Relaxed surfaces of LiAu2Tl (Pmma)

Miller indices refer to the conventional cell with roughly a = 5.5 Å, b = 4.2 Å, c = 8.0 Å. A slab's termination, or an adsorbate's site, needn't be the most stable one. Unless it was free, the lattice is the bulk crystal's, which may come from another functional.

A (001) slab (8 Au, 4 Li and 4 Tl atoms), relaxed in r2SCAN:
16
Lattice="4.2244 0 0 0 5.5884 0 0 0 28.0573" pbc="T T F"
Tl 2.112 4.191 7.045
Li 0 1.397 8.868
Au 0 4.191 8.959
Au 2.112 0.004 10.231
Au 2.112 2.79 10.231
Au 0 1.397 11.531
Li 0 4.191 11.72
Tl 2.112 1.397 13.417
Tl 2.112 4.191 14.641
Li 0 1.397 16.337
Au 0 4.191 16.526
Au 2.112 2.798 17.827
Au 2.112 5.584 17.827
Au 0 1.397 19.098
Li 0 4.191 19.189
Tl 2.112 1.397 21.012
